Relaxed crystal structures

La2Pd12P7 (P-6), relaxed in r2SCAN+rVV10:
{"group": "P-6", "cell": {"a": 9.734, "c": 4.058}, "sites": [["La", "1a", 0, 0, 0], ["La", "1d", "1/3", "2/3", 0.5], ["Pd", "3j", 0.097, 0.4019, 0], ["Pd", "3j", 0.3972, 0.2203, 0], ["Pd", "3k", 0.0539, 0.7663, 0.5], ["Pd", "3k", 0.5407, 0.1245, 0.5], ["P", "1e", "2/3", "1/3", 0], ["P", "3j", 0.0821, 0.6392, 0], ["P", "3k", 0.2629, 0.0413, 0.5]]}

Y2Pd12P7 (P-6), relaxed in r2SCAN+rVV10:
{"group": "P-6", "cell": {"a": 9.715, "c": 3.938}, "sites": [["Y", "1a", 0, 0, 0], ["Y", "1d", "1/3", "2/3", 0.5], ["Pd", "3j", 0.0981, 0.4073, 0], ["Pd", "3j", 0.3939, 0.2227, 0], ["Pd", "3k", 0.0598, 0.776, 0.5], ["Pd", "3k", 0.5376, 0.1239, 0.5], ["P", "1e", "2/3", "1/3", 0], ["P", "3j", 0.0899, 0.641, 0], ["P", "3k", 0.2564, 0.0472, 0.5]]}

Sr2Y3Pd9P7 (P-6), relaxed in r2SCAN+rVV10:
{"group": "P-6", "cell": {"a": 10.15, "c": 4.091}, "sites": [["Sr", "1a", 0, 0, 0], ["Sr", "1d", "1/3", "2/3", 0.5], ["Pd", "3j", 0.0994, 0.4126, 0], ["Pd", "3j", 0.3818, 0.2044, 0], ["Pd", "3k", 0.0752, 0.7929, 0.5], ["Y", "3k", 0.5417, 0.0966, 0.5], ["P", "1e", "2/3", "1/3", 0], ["P", "3j", 0.0895, 0.6554, 0], ["P", "3k", 0.2513, 0.0623, 0.5]]}

K2Ca3Pt9P7 (P-6), relaxed in r2SCAN+rVV10:
{"group": "P-6", "cell": {"a": 9.982, "c": 4.163}, "sites": [["K", "1a", 0, 0, 0], ["K", "1d", "1/3", "2/3", 0.5], ["Pt", "3j", 0.1036, 0.4164, 0], ["Pt", "3j", 0.374, 0.2106, 0], ["Pt", "3k", 0.0741, 0.795, 0.5], ["Ca", "3k", 0.5413, 0.1013, 0.5], ["P", "1e", "2/3", "1/3", 0], ["P", "3j", 0.095, 0.6509, 0], ["P", "3k", 0.2457, 0.0642, 0.5]]}

K2Ca3Rh9P7 (P-6), relaxed in r2SCAN+rVV10:
{"group": "P-6", "cell": {"a": 10.694, "c": 3.791}, "sites": [["K", "1a", 0, 0, 0], ["K", "1d", "1/3", "2/3", 0.5], ["Rh", "3j", 0.0816, 0.3278, 0], ["Rh", "3j", 0.3888, 0.211, 0], ["Rh", "3k", 0.0333, 0.7816, 0.5], ["Ca", "3k", 0.5427, 0.0947, 0.5], ["P", "1e", "2/3", "1/3", 0], ["P", "3j", 0.0679, 0.6826, 0], ["P", "3k", 0.2647, 0.0527, 0.5]]}

Sr5Pt9P7 (P-6), relaxed in r2SCAN+rVV10:
{"group": "P-6", "cell": {"a": 10.107, "c": 4.368}, "sites": [["Sr", "1a", 0, 0, 0], ["Sr", "1d", "1/3", "2/3", 0.5], ["Pt", "3j", 0.1102, 0.4528, 0], ["Pt", "3j", 0.3726, 0.1859, 0], ["Pt", "3k", 0.1248, 0.8392, 0.5], ["Sr", "3k", 0.5527, 0.0947, 0.5], ["P", "1e", "2/3", "1/3", 0], ["P", "3j", 0.0963, 0.6811, 0], ["P", "3k", 0.2561, 0.1104, 0.5]]}

Ba2Sr3Rh9P7 (P-6), relaxed in r2SCAN:
{"group": "P-6", "cell": {"a": 11.101, "c": 3.875}, "sites": [["Ba", "1a", 0, 0, 0], ["Ba", "1d", "1/3", "2/3", 0.5], ["Rh", "3j", 0.0636, 0.3036, 0], ["Rh", "3j", 0.3766, 0.219, 0], ["Rh", "3k", 0.0414, 0.7736, 0.5], ["Sr", "3k", 0.5371, 0.0893, 0.5], ["P", "1e", "2/3", "1/3", 0], ["P", "3j", 0.0891, 0.6975, 0], ["P", "3k", 0.2737, 0.0795, 0.5]]}

Ba2La3Pd9P7 (P-6), relaxed in r2SCAN+rVV10:
{"group": "P-6", "cell": {"a": 10.35, "c": 4.315}, "sites": [["Ba", "1a", 0, 0, 0], ["Ba", "1d", "1/3", "2/3", 0.5], ["Pd", "3j", 0.0958, 0.4214, 0], ["Pd", "3j", 0.38, 0.1973, 0], ["Pd", "3k", 0.1036, 0.8168, 0.5], ["La", "3k", 0.5485, 0.0898, 0.5], ["P", "1e", "2/3", "1/3", 0], ["P", "3j", 0.0953, 0.6781, 0], ["P", "3k", 0.2601, 0.0909, 0.5]]}

K2Zr3Pd9P7 (P-6), relaxed in r2SCAN+rVV10:
{"group": "P-6", "cell": {"a": 9.993, "c": 3.988}, "sites": [["K", "1a", 0, 0, 0], ["K", "1d", "1/3", "2/3", 0.5], ["Pd", "3j", 0.1041, 0.3965, 0], ["Pd", "3j", 0.3866, 0.2096, 0], ["Pd", "3k", 0.0536, 0.7719, 0.5], ["Zr", "3k", 0.5405, 0.1063, 0.5], ["P", "1e", "2/3", "1/3", 0], ["P", "3j", 0.0763, 0.6316, 0], ["P", "3k", 0.2587, 0.0404, 0.5]]}

Rb2Zr3Pd9P7 (P-6), relaxed in r2SCAN+rVV10:
{"group": "P-6", "cell": {"a": 10.133, "c": 3.993}, "sites": [["Rb", "1a", 0, 0, 0], ["Rb", "1d", "1/3", "2/3", 0.5], ["Pd", "3j", 0.1006, 0.3936, 0], ["Pd", "3j", 0.3892, 0.2081, 0], ["Pd", "3k", 0.0544, 0.7668, 0.5], ["Zr", "3k", 0.5449, 0.1086, 0.5], ["P", "1e", "2/3", "1/3", 0], ["P", "3j", 0.0699, 0.6333, 0], ["P", "3k", 0.2657, 0.0349, 0.5]]}

K2Zr3Pd9P7 (P-6), relaxed in r2SCAN:
{"group": "P-6", "cell": {"a": 10.036, "c": 4.003}, "sites": [["K", "1a", 0, 0, 0], ["K", "1d", "1/3", "2/3", 0.5], ["Pd", "3j", 0.1038, 0.3966, 0], ["Pd", "3j", 0.3872, 0.2094, 0], ["Pd", "3k", 0.0538, 0.771, 0.5], ["Zr", "3k", 0.5409, 0.1062, 0.5], ["P", "1e", "2/3", "1/3", 0], ["P", "3j", 0.0754, 0.6321, 0], ["P", "3k", 0.26, 0.0397, 0.5]]}

K2Hf3Pd9P7 (P-6), relaxed in r2SCAN:
{"group": "P-6", "cell": {"a": 10.013, "c": 3.987}, "sites": [["K", "1a", 0, 0, 0], ["K", "1d", "1/3", "2/3", 0.5], ["Pd", "3j", 0.1039, 0.3968, 0], ["Pd", "3j", 0.3899, 0.2097, 0], ["Pd", "3k", 0.0509, 0.7676, 0.5], ["Hf", "3k", 0.5413, 0.1072, 0.5], ["P", "1e", "2/3", "1/3", 0], ["P", "3j", 0.0738, 0.6292, 0], ["P", "3k", 0.2602, 0.0372, 0.5]]}

K2Hf3Pd9As3P4 (P-6), relaxed in r2SCAN+rVV10:
{"group": "P-6", "cell": {"a": 10.107, "c": 4.012}, "sites": [["K", "1a", 0, 0, 0], ["K", "1d", "1/3", "2/3", 0.5], ["Pd", "3j", 0.1036, 0.4046, 0], ["Pd", "3j", 0.3963, 0.2154, 0], ["Pd", "3k", 0.0527, 0.7565, 0.5], ["Hf", "3k", 0.5447, 0.1102, 0.5], ["P", "1e", "2/3", "1/3", 0], ["P", "3j", 0.0766, 0.6317, 0], ["As", "3k", 0.2553, 0.0378, 0.5]]}

K2Hf3Pd9As3P4 (P21/m), relaxed in r2SCAN+rVV10:
{"group": "P2_1/m", "cell": {"a": 20.349, "b": 3.999, "c": 10.111, "beta": 120.05}, "sites": [["K", "2e", 0.4181, 0.25, 0.6657], ["K", "2e", 0.083, 0.75, 0.3307], ["Hf", "2e", 0.1879, 0.75, 0.7746], ["Hf", "2e", 0.3608, 0.75, 0.1013], ["Hf", "2e", 0.1977, 0.75, 0.1238], ["Pd", "2e", 0.1148, 0.25, 0.884], ["Pd", "2e", 0.308, 0.25, 0.8463], ["Pd", "2e", 0.3235, 0.25, 0.2681], ["Pd", "2e", 0.4622, 0.25, 0.0692], ["Pd", "2e", 0.216, 0.25, 0.3707], ["Pd", "2e", 0.0742, 0.25, 0.5769], ["Pd", "2e", 0.4444, 0.75, 0.431], ["Pd", "2e", 0.0329, 0.75, 0.9543], ["Pd", "2e", 0.2702, 0.75, 0.6163], ["As", "2e", 0.041, 0.75, 0.6941], ["As", "2e", 0.4027, 0.75, 0.8895], ["As", "2e", 0.3084, 0.75, 0.4125], ["P", "2e", 0.2487, 0.25, -0.0024], ["P", "2e", 0.4503, 0.25, 0.294], ["P", "2e", 0.1035, 0.25, 0.113], ["P", "2e", 0.196, 0.25, 0.591]]}

K2Hf3Pd9As3P4 (Pm), relaxed in r2SCAN+rVV10:
{"group": "Pm", "cell": {"a": 10.121, "b": 4.012, "c": 10.101, "beta": 120.1}, "sites": [["K", "1a", 0, 0, 0], ["K", "1b", 0.325, 0.5, 0.6628], ["Pd", "1a", 0.0999, 0, 0.4027], ["Pd", "1a", 0.5891, 0, 0.6888], ["Pd", "1a", 0.2792, 0, 0.896], ["Pd", "1a", 0.3851, 0, 0.2082], ["Pd", "1a", 0.7832, 0, 0.1876], ["Pd", "1a", 0.8161, 0, 0.6035], ["Pd", "1b", 0.0495, 0.5, 0.7643], ["Pd", "1b", 0.2372, 0.5, 0.2866], ["Pd", "1b", 0.7104, 0.5, 0.9539], ["Hf", "1b", 0.5368, 0.5, 0.1125], ["Hf", "1b", 0.8866, 0.5, 0.4357], ["Hf", "1b", 0.5597, 0.5, 0.4528], ["P", "1a", 0.659, 0, 0.3326], ["P", "1a", 0.0694, 0, 0.6298], ["P", "1a", 0.3607, 0, 0.4395], ["As", "1a", 0.5435, 0, 0.9187], ["P", "1b", 0.2568, 0.5, 0.0371], ["As", "1b", 0.9583, 0.5, 0.2163], ["As", "1b", 0.7764, 0.5, 0.7449]]}
